Relaxed point defects in AlSi29NC29 (P31m)

Each is one defect in a periodic cell, named by the atoms that it adds and removes. Nearby atoms may have rearranged, and its site needn't be the most stable one. Unless it was free, the lattice is the bulk crystal's, which may come from another functional.

One Si vacancy (Al3C87N3Si86, charge -3, atomic moments summing to 0.5 μB), loosely relaxed in r2SCAN:
179
Lattice="7.9958 4.6164 0 0 9.2327 0 0 0 25.2347" pbc="T T T"
C 2.661 1.542 1.905
C 0.005 3.077 1.905
C 5.328 3.076 1.906
C 5.323 6.153 1.904
C 2.667 7.688 1.904
C 7.994 10.768 1.906
N 2.665 4.618 2.001
N 5.33 9.234 1.998
N -0.001 0 2.076
Si 1.78 3.083 2.513
Si 4.444 4.617 2.512
Si 7.116 6.138 2.495
Si 1.774 6.16 2.512
Si 4.443 7.697 2.51
Si 1.755 9.233 2.496
Si 7.111 9.232 2.511
Si 4.438 10.777 2.511
Si 7.121 12.335 2.497
C 1.783 3.093 4.416
C 4.437 4.624 4.416
C 1.782 6.157 4.416
C 7.11 6.163 4.416
C 4.448 7.709 4.414
C 1.778 9.241 4.416
C 7.102 9.241 4.415
C 4.448 10.773 4.416
C 7.11 12.321 4.417
Si 0.001 0.005 5.04
Si 2.665 1.541 5.034
Si 5.334 3.08 5.033
Si 2.667 4.622 5.049
Si 5.333 6.161 5.032
Si 2.666 7.701 5.032
Si 7.995 7.696 5.034
Si 5.331 9.237 5.047
Si 7.994 10.777 5.033
C 5.328 3.076 6.934
C 2.663 4.613 6.942
C -0.001 6.153 6.934
C 5.33 6.153 6.933
C 2.663 7.692 6.933
C 7.994 7.693 6.935
C 5.329 9.23 6.94
C 2.665 10.77 6.935
C 7.994 13.845 6.941
Si 1.775 3.077 7.568
Si 4.443 4.619 7.567
Si 1.777 6.158 7.567
Si 7.107 6.157 7.567
Si 4.44 7.694 7.567
Si 1.777 9.235 7.567
Si 7.108 9.235 7.568
Si 4.442 10.774 7.568
Si 7.106 12.31 7.568
C 1.778 3.083 9.457
C 4.444 4.621 9.455
C 1.777 6.162 9.455
C 7.108 6.161 9.457
C 4.444 7.7 9.455
C 1.778 9.237 9.457
C 7.109 9.237 9.457
C 4.442 10.778 9.457
C 7.109 12.317 9.458
Si 0 0.002 10.101
Si 2.664 1.54 10.1
Si 0 3.079 10.1
Si 5.33 3.079 10.099
Si 2.666 4.619 10.097
Si 0 6.156 10.099
Si 5.329 6.156 10.099
Si 2.666 7.695 10.099
Si 5.33 9.234 10.097
C 2.663 4.611 11.975
C 5.328 6.15 11.978
C 2.663 7.689 11.979
C 7.993 7.689 11.979
C 5.328 9.227 11.977
C 2.663 10.766 11.979
C 7.993 10.766 11.978
C 5.327 12.305 11.978
C 7.993 13.844 11.981
Si 1.776 3.078 12.629
Si 4.44 4.615 12.629
Si 1.776 6.153 12.629
Si 7.106 6.155 12.634
Si 4.441 7.693 12.632
Si 1.776 9.232 12.634
Si 7.105 9.231 12.632
Si 4.442 10.769 12.631
Si 7.105 12.308 12.632
C 1.779 3.083 14.498
C 4.442 4.619 14.499
C 1.777 6.158 14.499
C 7.108 6.16 14.504
C 4.443 7.699 14.504
C 1.777 9.237 14.504
C 7.106 9.236 14.504
C 4.443 10.774 14.504
C 7.107 12.314 14.503
Si 2.664 1.541 15.163
Si 0.002 3.078 15.164
Si 5.328 3.077 15.162
Si 2.665 4.617 15.161
Si 7.995 4.617 15.174
Si 0 6.153 15.162
Si 5.328 6.154 15.166
Si 2.665 7.693 15.165
Si 5.329 9.232 15.169
C -0.001 -0.001 17.029
C 2.659 1.54 17.023
C 0.006 3.072 17.023
C 5.323 3.073 17.026
C 2.663 4.612 17.033
C 0.001 6.145 17.026
C 5.324 6.147 17.024
C 2.661 7.684 17.024
C 5.327 9.225 17.043
Si 1.774 3.073 17.685
Si 4.446 4.619 17.683
Si 1.776 6.16 17.683
Si 7.106 6.156 17.739
Si 4.438 7.686 17.706
Si 1.775 9.232 17.733
Si 7.112 9.223 17.698
Si 4.432 10.771 17.696
Si 7.113 12.32 17.685
C 7.035 6.287 19.507
C 1.918 9.237 19.507
C 7.029 12.175 19.498
C 1.783 3.092 19.564
C 4.44 4.631 19.563
C 1.788 6.162 19.563
C 4.434 7.686 19.583
C 7.121 9.251 19.576
C 4.449 10.792 19.574
Si 5.347 3.107 20.192
Si 2.667 4.62 20.197
Si 0.013 6.182 20.191
Si 5.382 6.165 20.169
Si 7.98 7.649 20.169
Si 2.645 7.74 20.171
Si 5.328 9.228 20.194
Si 2.629 10.741 20.172
C 2.665 1.543 22.07
C 0.002 3.08 22.071
C 5.328 3.081 22.079
C 2.665 4.619 22.114
C 0.003 6.155 22.079
C 5.328 6.156 22.074
C 2.666 7.693 22.074
C 5.331 9.233 22.115
C 7.993 13.846 22.484
Si 1.766 3.064 22.705
Si 4.465 4.626 22.709
Si 1.77 6.182 22.71
Si 7.101 6.17 22.693
Si 4.432 7.679 22.707
Si 1.79 9.235 22.694
Si 7.13 9.233 22.708
Si 4.43 10.793 22.707
Si 7.102 12.303 22.709
C 1.739 3.016 24.608
C 4.531 4.622 24.611
C 1.733 6.239 24.611
C 7.034 6.293 24.626
C 4.401 7.627 24.608
C 1.927 9.24 24.625
C 7.198 9.239 24.611
C 4.398 10.856 24.611
C 7.038 12.193 24.63
Al 0.001 0.007 24.659
Al 2.667 4.622 25.124
Al 5.331 9.237 25.119
Si 2.669 1.541 25.17
Si 5.331 3.077 25.172
Si 5.333 6.165 25.169
Si 2.67 7.703 25.169
Si 7.993 7.7 25.17
Si 7.992 10.774 25.172

One Si vacancy (Al3C87N3Si86, charge -1, atomic moments summing to 0.5 μB), loosely relaxed in r2SCAN:
179
Lattice="7.9958 4.6164 0 0 9.2327 0 0 0 25.2347" pbc="T T T"
C 2.662 1.542 1.898
C 0.004 3.078 1.899
C 5.33 3.077 1.898
C 5.324 6.155 1.899
C 2.668 7.69 1.898
C 7.993 10.77 1.899
N 0 0.003 1.985
N 2.666 4.62 1.997
N 5.331 9.236 1.995
Si 1.78 3.084 2.521
Si 4.445 4.618 2.521
Si 1.774 6.161 2.521
Si 7.108 6.155 2.509
Si 4.444 7.7 2.52
Si 1.772 9.234 2.509
Si 7.111 9.233 2.52
Si 4.438 10.778 2.52
Si 7.113 12.323 2.508
C 1.783 3.094 4.413
C 4.437 4.627 4.414
C 1.784 6.158 4.413
C 7.114 6.16 4.409
C 4.448 7.71 4.412
C 1.773 9.243 4.408
C 7.102 9.243 4.413
C 4.449 10.775 4.412
C 7.113 12.325 4.407
Si 0.001 0.005 5.046
Si 2.666 1.544 5.037
Si 0.001 3.083 5.038
Si 5.333 3.083 5.037
Si 0.001 6.162 5.038
Si 5.333 6.161 5.038
Si 2.666 7.701 5.037
Si 2.667 4.622 5.053
Si 5.332 9.238 5.053
C 5.33 3.076 6.932
C 2.664 4.615 6.941
C 5.33 6.153 6.932
C 2.663 7.693 6.932
C 7.994 7.692 6.932
C 5.329 9.231 6.941
C 2.664 10.77 6.932
C 7.995 10.77 6.932
C 7.994 13.847 6.936
Si 1.776 3.078 7.568
Si 4.443 4.618 7.568
Si 1.776 6.158 7.568
Si 7.107 6.157 7.566
Si 4.441 7.694 7.567
Si 1.777 9.235 7.566
Si 7.109 9.235 7.567
Si 4.441 10.775 7.567
Si 7.107 12.312 7.567
C 1.777 3.082 9.457
C 4.444 4.621 9.457
C 1.777 6.161 9.457
C 7.108 6.161 9.456
C 4.443 7.699 9.456
C 1.778 9.238 9.456
C 7.109 9.238 9.457
C 4.443 10.778 9.457
C 7.108 12.315 9.456
Si -0.001 0.001 10.092
Si 2.665 1.539 10.093
Si 5.331 3.078 10.094
Si 2.665 4.618 10.091
Si 5.331 6.157 10.093
Si 2.665 7.696 10.092
Si 7.995 7.695 10.093
Si 5.33 9.234 10.092
Si 7.995 10.773 10.094
C 2.662 4.61 11.976
C 5.327 6.149 11.978
C 2.662 7.688 11.978
C 7.993 7.688 11.979
C 5.328 9.227 11.978
C 2.662 10.765 11.979
C 7.992 10.766 11.98
C 5.328 12.304 11.98
C 7.993 13.843 11.979
Si 1.775 3.076 12.617
Si 4.439 4.614 12.618
Si 1.776 6.152 12.617
Si 7.105 6.152 12.619
Si 4.441 7.692 12.617
Si 1.775 9.23 12.618
Si 7.105 9.23 12.619
Si 4.44 10.768 12.618
Si 7.106 12.309 12.622
C 1.777 3.082 14.5
C 4.441 4.618 14.499
C 1.777 6.156 14.499
C 7.108 6.158 14.503
C 4.443 7.698 14.501
C 1.777 9.236 14.503
C 7.107 9.237 14.502
C 4.444 10.774 14.501
C 7.109 12.315 14.507
Si 2.665 1.54 15.142
Si 0 3.079 15.144
Si 5.327 3.078 15.146
Si 2.664 4.615 15.146
Si 0.002 6.152 15.146
Si 5.327 6.154 15.142
Si 2.665 7.69 15.141
Si 5.33 9.232 15.148
Si 0 0.002 15.151
C 2.669 1.541 17.02
C 0.002 3.082 17.022
C 2.663 4.612 17.032
C 5.316 6.146 17.021
C 0.001 6.154 17.021
C 2.665 7.677 17.019
C 5.33 9.23 17.033
C 5.331 12.309 17.021
C 7.994 13.842 17.043
Si 1.776 3.076 17.67
Si 4.442 4.611 17.673
Si 1.773 6.153 17.673
Si 7.101 6.158 17.656
Si 4.44 7.693 17.673
Si 1.784 9.229 17.657
Si 7.109 9.24 17.677
Si 4.446 10.777 17.677
Si 7.106 12.306 17.69
C 7.004 6.342 19.483
C 1.981 9.236 19.482
C 7.037 12.188 19.521
C 1.783 3.089 19.56
C 4.44 4.615 19.562
C 1.776 6.154 19.562
C 4.445 7.701 19.563
C 7.112 9.234 19.564
C 4.439 10.778 19.564
Si 2.646 1.55 20.211
Si 0.018 3.071 20.212
Si 5.347 3.098 20.212
Si 2.667 4.62 20.208
Si 5.323 6.148 20.204
Si 0.008 6.178 20.211
Si 2.662 7.686 20.202
Si 5.332 9.238 20.205
C 2.66 1.538 22.087
C 0 3.073 22.089
C 5.327 3.076 22.088
C 2.664 4.616 22.114
C 0 6.152 22.088
C 5.329 6.154 22.087
C 2.663 7.692 22.085
C 5.329 9.231 22.111
C 7.991 13.845 22.312
Si 1.769 3.067 22.73
Si 4.46 4.619 22.728
Si 7.109 6.149 22.719
Si 1.768 6.173 22.728
Si 4.434 7.683 22.723
Si 1.768 9.233 22.718
Si 7.124 9.234 22.723
Si 4.432 10.787 22.722
Si 7.11 12.317 22.717
C 1.739 3.017 24.614
C 4.527 4.622 24.614
C 1.735 6.234 24.613
C 7.052 6.257 24.626
C 4.403 7.631 24.608
C 1.887 9.238 24.624
C 7.191 9.237 24.61
C 4.399 10.849 24.609
C 7.055 12.223 24.623
Al 7.994 4.618 25.057
Si 2.668 1.542 25.176
Si 5.329 3.077 25.176
Al 2.666 4.622 25.156
Si 5.33 6.163 25.176
Si 2.669 7.699 25.175
Si 7.994 7.7 25.177
Al 5.331 9.236 25.151
Si 7.993 10.772 25.176

One interstitial N atom (Al3C87N4Si87, charge +1), loosely relaxed in r2SCAN:
181
Lattice="7.9958 4.6164 0 0 9.2327 0 0 0 25.2347" pbc="T T T"
Si 2.406 1.412 0.102
Al 5.402 8.99 0.097
N 4.171 10.426 0.25
C 5.353 3.1 1.855
C 5.306 6.13 1.895
C 2.652 7.673 1.902
C 7.974 7.68 1.904
C 7.975 10.749 1.901
C 2.502 1.515 1.987
N 2.651 4.585 1.999
N 7.972 13.822 2
N 5.366 9.123 2.05
Si 4.4 10.738 2.318
Si 4.434 4.595 2.547
Si 1.76 6.137 2.547
Si 1.727 3.076 2.588
Si 7.085 6.139 2.55
Si 4.426 7.651 2.58
Si 1.731 9.188 2.595
Si 7.108 9.205 2.579
Si 7.096 12.292 2.557
C 4.433 10.754 4.327
C 1.76 3.08 4.446
C 4.424 4.602 4.42
C 1.769 6.135 4.425
C 7.1 6.138 4.427
C 4.428 7.675 4.441
C 7.098 9.22 4.44
C 7.099 12.3 4.426
C 1.751 9.205 4.452
Si 5.307 9.233 5.047
Si 2.67 10.754 5.036
Si 5.307 12.274 5.035
Si 2.654 4.602 5.081
Si 5.319 6.134 5.071
Si 2.651 7.669 5.078
Si 7.981 7.678 5.081
Si 7.986 10.755 5.07
Si 7.976 13.83 5.086
C 5.314 9.217 6.938
C 2.659 10.75 6.932
C 7.987 10.753 6.95
C 5.315 12.285 6.931
C 2.655 4.599 6.956
C 5.32 6.133 6.95
C 2.652 7.671 6.954
C 7.982 7.672 6.956
C 7.98 13.829 6.959
Si 1.769 3.059 7.581
Si 4.434 4.597 7.583
Si 1.767 6.14 7.592
Si 7.095 6.139 7.592
Si 4.432 7.68 7.582
Si 1.769 9.219 7.582
Si 7.094 9.22 7.581
Si 4.431 10.756 7.581
Si 7.092 12.293 7.583
C 1.772 3.07 9.467
C 4.438 4.608 9.469
C 1.77 6.148 9.473
C 7.101 6.149 9.473
C 4.438 7.688 9.467
C 1.771 9.228 9.468
C 7.1 9.227 9.467
C 4.436 10.766 9.469
C 7.099 12.304 9.469
Si 2.659 4.606 10.102
Si 5.324 6.146 10.103
Si 2.659 7.685 10.1
Si 7.989 7.685 10.102
Si 5.324 9.223 10.102
Si 2.658 10.762 10.103
Si 7.988 10.762 10.102
Si 5.324 12.3 10.105
Si 7.989 13.839 10.103
C 2.659 4.604 11.991
C 5.323 6.143 11.991
C 2.659 7.683 11.988
C 7.989 7.683 11.991
C 5.323 9.222 11.99
C 2.659 10.76 11.991
C 7.989 10.76 11.99
C 5.324 12.298 11.993
C 7.99 13.837 11.991
Si 1.772 3.07 12.62
Si 4.437 4.609 12.622
Si 1.772 6.149 12.618
Si 7.102 6.148 12.62
Si 4.437 7.687 12.62
Si 1.773 9.225 12.62
Si 7.102 9.226 12.619
Si 4.437 10.764 12.623
Si 7.103 12.303 12.622
C 1.776 3.08 14.511
C 4.441 4.619 14.513
C 1.776 6.157 14.51
C 7.106 6.158 14.511
C 4.441 7.696 14.511
C 1.776 9.235 14.512
C 7.106 9.235 14.511
C 4.441 10.774 14.514
C 7.107 12.313 14.513
Si 2.663 1.538 15.139
Si 5.329 3.078 15.14
Si 2.663 4.615 15.138
Si 7.994 4.617 15.138
Si 5.329 6.155 15.138
Si 2.663 7.692 15.137
Si 7.994 7.694 15.138
Si 5.329 9.231 15.138
Si 7.995 10.769 15.137
C 2.663 4.613 17.031
C 0 6.151 17.032
C 5.329 6.154 17.033
C 2.663 7.69 17.032
C 7.994 7.692 17.034
C 0 9.231 17.031
C 5.329 9.231 17.033
C 2.664 10.768 17.035
C 5.33 12.309 17.035
Si 1.776 3.08 17.656
Si 4.439 4.621 17.653
Si 1.778 6.154 17.658
Si 7.109 6.157 17.656
Si 4.441 7.698 17.656
Si 1.777 9.233 17.656
Si 7.107 9.234 17.656
Si 4.443 10.773 17.654
Si 7.113 12.312 17.653
C 4.442 4.634 19.548
C 7.122 12.322 19.546
C 1.78 3.087 19.556
C 1.783 6.159 19.556
C 7.113 6.166 19.552
C 4.444 7.707 19.555
C 1.781 9.24 19.554
C 7.111 9.241 19.558
C 4.45 10.784 19.556
Si 5.345 3.1 20.146
Si 0.004 0.011 20.178
Si 2.665 1.544 20.161
Si 0.003 3.083 20.181
Si 2.667 4.618 20.187
Si 0.007 6.159 20.174
Si 5.336 6.166 20.17
Si 2.665 7.695 20.177
Si 5.335 9.237 20.173
C 5.356 3.106 22.029
C 0.007 0.012 22.08
C 0.005 3.079 22.082
C 2.67 4.604 22.102
C 0.007 6.15 22.069
C 5.335 6.168 22.059
C 2.662 7.685 22.072
C 5.335 9.231 22.102
C 2.663 10.765 22.067
Si 4.454 10.817 22.569
Si 1.778 3.057 22.715
Si 4.464 4.633 22.682
Si 1.776 6.153 22.722
Si 7.102 6.171 22.709
Si 4.43 7.684 22.708
Si 1.785 9.223 22.699
Si 7.123 9.238 22.714
Si 7.131 12.312 22.681
C 4.643 11.116 24.452
C 1.773 2.956 24.616
C 4.522 4.643 24.565
C 1.744 6.174 24.61
C 7.062 6.234 24.608
C 4.378 7.596 24.582
C 1.82 9.166 24.572
C 7.171 9.239 24.609
C 7.17 12.259 24.56
Al 0 0.008 25.186
Si 0.007 3.074 25.196
Si 5.517 3.285 25.194
Al 2.678 4.578 25.196
Si 0.015 6.143 25.194
Si 5.323 6.156 25.183
Si 2.648 7.649 25.19

One interstitial N atom (Al3C87N4Si87, charge -1), loosely relaxed in r2SCAN:
181
Lattice="7.9958 4.6164 0 0 9.2327 0 0 0 25.2347" pbc="T T T"
C 2.218 1.625 1.69
C 0.005 6.127 1.903
C 5.324 6.122 1.901
C 2.654 7.607 1.88
C 7.98 7.691 1.88
C 5.345 12.264 1.911
N 2.664 4.604 1.995
N 3.352 10.055 2.047
N 7.944 13.788 1.988
N 5.525 9.14 2.05
Si 1.72 3.114 2.521
Si 4.448 4.578 2.528
Si 1.783 6.132 2.519
Si 7.126 6.126 2.505
Si 4.452 7.696 2.513
Si 1.835 9.223 2.486
Si 7.193 9.182 2.547
Si 7.125 12.298 2.527
Si 4.74 10.664 2.639
C 1.826 3.082 4.413
C 4.472 4.607 4.425
C 1.816 6.144 4.421
C 7.147 6.147 4.412
C 4.479 7.706 4.417
C 1.81 9.243 4.395
C 7.17 9.218 4.444
C 7.157 12.311 4.428
C 4.56 10.768 4.489
Si 5.363 6.152 5.032
Si 2.698 7.697 5.027
Si 0.046 9.232 5.041
Si 2.728 10.761 5.009
Si 0.049 3.058 5.053
Si 2.701 4.612 5.058
Si 0.044 6.146 5.057
Si 5.394 9.209 5.084
Si 5.393 12.317 5.079
C 0.037 3.061 6.949
C 5.362 6.146 6.938
C 2.695 7.686 6.935
C 0.034 9.224 6.943
C 2.707 10.762 6.925
C 2.697 4.607 6.952
C 0.031 6.146 6.952
C 5.371 9.213 6.967
C 5.37 12.311 6.965
Si 1.814 3.065 7.568
Si 4.475 4.615 7.577
Si 7.139 6.147 7.57
Si 1.809 6.152 7.571
Si 4.472 7.683 7.572
Si 1.813 9.231 7.562
Si 7.147 9.222 7.579
Si 4.479 10.766 7.569
Si 7.145 12.308 7.579
C 1.805 3.076 9.464
C 4.467 4.619 9.47
C 1.804 6.156 9.467
C 7.131 6.155 9.466
C 4.466 7.692 9.467
C 1.804 9.235 9.461
C 7.137 9.232 9.471
C 4.469 10.772 9.465
C 7.136 12.311 9.471
Si 0.025 3.072 10.095
Si 2.688 4.613 10.095
Si 0.025 6.152 10.098
Si 5.353 6.152 10.098
Si 2.688 7.692 10.095
Si 0.025 9.23 10.095
Si 5.354 9.229 10.094
Si 2.69 10.768 10.094
Si 5.355 12.308 10.095
C 0.013 3.069 11.986
C 2.677 4.608 11.987
C 0.013 6.147 11.988
C 5.343 6.147 11.988
C 2.677 7.687 11.987
C 0.013 9.226 11.987
C 5.343 9.225 11.986
C 2.678 10.763 11.986
C 5.343 12.303 11.986
Si 1.789 3.073 12.619
Si 4.454 4.612 12.619
Si 1.789 6.151 12.619
Si 7.12 6.151 12.62
Si 4.454 7.69 12.618
Si 1.789 9.23 12.619
Si 7.119 9.228 12.618
Si 4.454 10.768 12.618
Si 7.119 12.307 12.618
C 1.781 3.08 14.508
C 4.446 4.619 14.507
C 1.781 6.158 14.508
C 7.111 6.157 14.509
C 4.445 7.697 14.507
C 1.781 9.235 14.508
C 7.111 9.235 14.507
C 4.446 10.774 14.507
C 7.111 12.313 14.507
Si 0.001 3.077 15.144
Si 2.666 4.615 15.143
Si 0.001 6.154 15.142
Si 5.331 6.154 15.143
Si 2.667 7.693 15.144
Si 0.001 9.231 15.143
Si 5.331 9.231 15.143
Si 2.666 10.77 15.144
Si 5.332 12.309 15.143
C 2.654 1.533 17.03
C 5.319 3.071 17.029
C 2.655 4.61 17.028
C 7.984 4.61 17.028
C 5.319 6.149 17.029
C 2.655 7.688 17.03
C 7.983 7.688 17.03
C 5.319 9.227 17.028
C 7.984 10.766 17.028
Si 1.765 3.077 17.667
Si 4.431 4.614 17.668
Si 1.765 6.152 17.667
Si 7.095 6.151 17.667
Si 4.433 7.693 17.669
Si 1.764 9.23 17.669
Si 7.093 9.232 17.667
Si 4.431 10.769 17.669
Si 7.096 12.308 17.668
C 1.755 3.085 19.55
C 1.758 6.159 19.548
C 7.087 6.156 19.549
C 7.082 9.241 19.549
C 4.424 4.621 19.55
C 4.426 7.699 19.552
C 1.755 9.235 19.552
C 4.423 10.775 19.552
C 7.087 12.315 19.551
Si 2.642 1.539 20.187
Si 5.308 3.078 20.194
Si 2.647 4.621 20.193
Si 7.971 4.615 20.201
Si 5.309 6.156 20.196
Si 2.647 7.692 20.188
Si 7.964 7.697 20.181
Si 5.305 9.236 20.206
Si 7.973 10.772 20.189
C 7.945 7.694 22.049
C 2.622 1.536 22.058
C 5.297 3.071 22.072
C 2.64 4.618 22.076
C 7.959 4.607 22.089
C 5.3 6.15 22.077
C 2.64 7.683 22.06
C 5.289 9.234 22.099
C 7.964 10.766 22.065
Si 1.721 3.087 22.677
Si 4.424 4.612 22.73
Si 1.74 6.163 22.718
Si 7.074 6.164 22.727
Si 4.408 7.686 22.737
Si 1.754 9.217 22.706
Si 7.076 9.237 22.727
Si 4.389 10.786 22.735
Si 7.069 12.294 22.728
C 1.662 3.067 24.507
C 4.497 4.612 24.612
C 1.705 6.223 24.587
C 7.042 6.224 24.605
C 4.38 7.632 24.616
C 1.815 9.21 24.557
C 7.122 9.246 24.597
C 4.312 10.857 24.611
C 7.03 12.235 24.601
Si 2.519 1.577 25.094
Si 5.289 3.056 25.185
Al 2.631 4.609 25.16
Al 7.969 4.602 25.187
Si 5.307 6.151 25.189
Si 2.635 7.688 25.181
Si 7.951 7.714 25.163
Al 5.264 9.259 25.228
Si 7.967 10.761 25.174

One interstitial N atom (Al3C87N4Si87, charge -3), loosely relaxed in r2SCAN:
181
Lattice="7.9958 4.6164 0 0 9.2327 0 0 0 25.2347" pbc="T T T"
Al 0.01 9.233 0.001
C 2.581 1.704 1.778
C 2.581 7.523 1.789
N 5.577 9.235 1.825
C 0.005 3.07 1.891
C 5.311 6.17 1.904
C 7.994 10.769 1.89
C 5.325 12.291 1.904
N 2.657 4.614 1.998
N 7.966 4.617 1.99
Si 1.762 3.095 2.501
Si 4.453 4.613 2.526
Si 1.753 6.135 2.506
Si 7.101 6.143 2.518
Si 7.144 9.232 2.487
Si 4.376 10.665 2.541
Si 7.106 12.327 2.52
Si 4.373 7.796 2.55
Si 1.995 9.23 2.56
N 3.632 9.232 2.985
C 1.778 3.09 4.419
C 4.445 4.62 4.439
C 1.777 6.148 4.422
C 7.113 6.146 4.437
C 7.105 9.238 4.412
C 7.113 12.325 4.436
C 4.49 7.614 4.523
C 1.716 9.238 4.498
C 4.488 10.852 4.515
Si 2.669 4.615 5.044
Si 2.681 7.7 5.029
Si 7.992 7.693 5.028
Si 5.303 9.231 5.018
Si 2.684 10.763 5.026
Si 7.991 10.772 5.031
Si 5.349 3.105 5.083
Si 7.986 4.615 5.077
Si 5.348 6.125 5.085
C 2.664 1.54 6.961
C 5.344 3.093 6.995
C 2.671 4.611 6.961
C 7.983 4.612 6.989
C 5.345 6.129 6.996
C 2.662 7.683 6.965
C 7.994 7.687 6.952
C 5.334 9.228 6.96
C 7.993 10.77 6.955
Si 1.778 3.075 7.562
Si 4.45 4.615 7.594
Si 7.11 6.15 7.588
Si 1.777 6.154 7.564
Si 4.446 7.689 7.556
Si 1.779 9.232 7.559
Si 7.105 9.232 7.56
Si 4.447 10.774 7.556
Si 7.109 12.314 7.589
C 1.778 3.084 9.477
C 4.44 4.621 9.496
C 1.777 6.158 9.478
C 7.113 6.162 9.492
C 4.444 7.699 9.476
C 1.781 9.238 9.477
C 7.111 9.237 9.476
C 4.445 10.777 9.476
C 7.114 12.312 9.493
Si 2.668 1.54 10.087
Si 0.002 3.08 10.095
Si 2.663 4.617 10.097
Si 0.002 6.153 10.097
Si 5.33 6.159 10.095
Si 2.667 7.695 10.088
Si 0.005 9.233 10.096
Si 5.331 9.234 10.087
Si 5.331 12.309 10.096
C 2.661 4.612 11.998
C 5.329 6.151 11.996
C 2.663 7.689 11.992
C 7.994 7.691 11.997
C 5.329 9.228 11.992
C 2.663 10.767 11.992
C 7.994 10.766 11.998
C 5.329 12.306 11.997
C 7.994 13.845 11.997
Si 1.776 3.076 12.617
Si 4.441 4.616 12.616
Si 1.776 6.154 12.618
Si 7.106 6.155 12.616
Si 4.441 7.693 12.614
Si 1.777 9.232 12.615
Si 7.106 9.232 12.617
Si 4.441 10.771 12.614
Si 7.107 12.309 12.617
C 1.777 3.082 14.51
C 4.443 4.621 14.509
C 1.777 6.16 14.51
C 7.107 6.16 14.509
C 4.442 7.699 14.507
C 1.778 9.237 14.508
C 7.107 9.238 14.51
C 4.442 10.776 14.507
C 7.108 12.315 14.51
Si 0 0.001 15.14
Si 2.665 1.539 15.142
Si 5.329 3.078 15.141
Si 2.665 4.617 15.141
Si 5.329 6.157 15.14
Si 2.665 7.695 15.142
Si 7.995 7.694 15.141
Si 5.328 9.234 15.141
Si 7.994 10.773 15.142
C 2.662 4.611 17.023
C 5.327 6.15 17.024
C 2.662 7.689 17.025
C 7.992 7.689 17.025
C 5.326 9.228 17.023
C 2.663 10.766 17.025
C 7.992 10.767 17.025
C 5.327 12.306 17.024
C 7.992 13.844 17.023
Si 1.776 3.077 17.667
Si 4.44 4.615 17.668
Si 1.776 6.153 17.668
Si 7.105 6.152 17.668
Si 4.441 7.693 17.669
Si 1.773 9.232 17.669
Si 7.103 9.231 17.667
Si 4.441 10.77 17.669
Si 7.105 12.311 17.668
C 1.777 3.082 19.54
C 4.442 4.621 19.542
C 1.778 6.158 19.541
C 7.107 6.155 19.542
C 4.443 7.699 19.544
C 1.774 9.237 19.544
C 7.104 9.237 19.54
C 4.443 10.774 19.544
C 7.106 12.318 19.542
Si 2.664 1.538 20.194
Si 5.329 3.079 20.197
Si 2.666 4.616 20.198
Si 7.994 4.616 20.209
Si 5.329 6.155 20.197
Si 2.664 7.695 20.194
Si 7.991 7.692 20.185
Si 5.328 9.233 20.207
Si 7.991 10.774 20.186
C 7.986 7.683 22.041
C 7.987 10.77 22.041
C 2.665 4.611 22.067
C 5.327 6.148 22.062
C 2.661 7.688 22.054
C 5.327 9.227 22.081
C 2.661 10.766 22.055
C 5.327 12.307 22.062
C 7.991 13.843 22.087
Si 1.761 3.073 22.707
Si 4.451 4.615 22.739
Si 1.762 6.157 22.708
Si 7.099 6.163 22.739
Si 4.433 7.681 22.735
Si 1.786 9.23 22.737
Si 7.125 9.23 22.714
Si 4.434 10.782 22.735
Si 7.1 12.299 22.738
C 1.728 3.033 24.54
C 1.725 6.212 24.543
C 7.207 9.234 24.549
C 4.521 4.619 24.6
C 7.065 6.225 24.598
C 4.402 7.634 24.584
C 1.859 9.235 24.586
C 4.398 10.846 24.58
C 7.07 12.25 24.596
Si 2.648 1.57 25.171
Si 0.002 3.082 25.178
Al 2.657 4.617 25.188
Si 0.003 6.15 25.177
Si 5.324 6.164 25.211
Si 2.648 7.666 25.174
Al 5.362 9.236 25.182
Si 5.327 12.305 25.21
